Relaxed structures: Y3Ni3Zn2N2

In Y3Ni3Zn2N2, every Zn atom was replaced by Mg or Cd. Each began in the structure of Y3Ni3Zn2N2, and the atoms and the lattice relaxed within its symmetry.

Y3Ni3Mg2N2 (R-3m), unstable to distortion according to a learned potential, relaxed in PBEsol:
{"group": "R-3m", "cell": {"a": 6.477, "c": 26.827}, "sites": [["Mg", "6c", 0, 0, 0.149], ["Mg", "6c", 0, 0, 0.3822], ["N", "3a", 0, 0, 0], ["N", "3b", 0, 0, 0.5], ["N", "6c", 0, 0, 0.2261], ["Ni", "18h", 0.0465, 0.5233, 0.1291], ["Y", "18h", 0.0004, 0.5002, 0.6114]]}

Y3Ni3Cd2N2 (R-3m), unstable to distortion according to a learned potential, relaxed in PBEsol:
{"group": "R-3m", "cell": {"a": 6.458, "c": 26.802}, "sites": [["Cd", "6c", 0, 0, 0.1432], ["Cd", "6c", 0, 0, 0.3786], ["N", "3a", 0, 0, 0], ["N", "3b", 0, 0, 0.5], ["N", "6c", 0, 0, 0.2276], ["Ni", "18h", 0.0441, 0.522, 0.129], ["Y", "18h", 0.0003, 0.5001, 0.3879]]}

Y3Ni3Cd2N2 (R-3m), held on the lattice of Y3Ni3Zn2N2, relaxed in r2SCAN:
{"group": "R-3m", "cell": {"a": 6.518, "c": 25.66}, "sites": [["Cd", "6c", 0, 0, 0.121], ["Cd", "6c", 0, 0, 0.357], ["N", "3a", 0, 0, 0], ["N", "3b", 0, 0, 0.5], ["N", "6c", 0, 0, 0.2718], ["Ni", "18h", 0.0426, 0.5213, 0.6295], ["Y", "18h", 0.0004, 0.5002, 0.8881]]}

Y3Ni3Cd2N2 (R-3m), held on the lattice of Y3Ni3Zn2N2, relaxed in PBEsol:
{"group": "R-3m", "cell": {"a": 6.419, "c": 25.699}, "sites": [["Cd", "6c", 0, 0, 0.1214], ["Cd", "6c", 0, 0, 0.3578], ["N", "3a", 0, 0, 0], ["N", "3b", 0, 0, 0.5], ["N", "6c", 0, 0, 0.2728], ["Ni", "18h", 0.0409, 0.5204, 0.629], ["Y", "18h", 0.001, 0.5005, 0.8876]]}
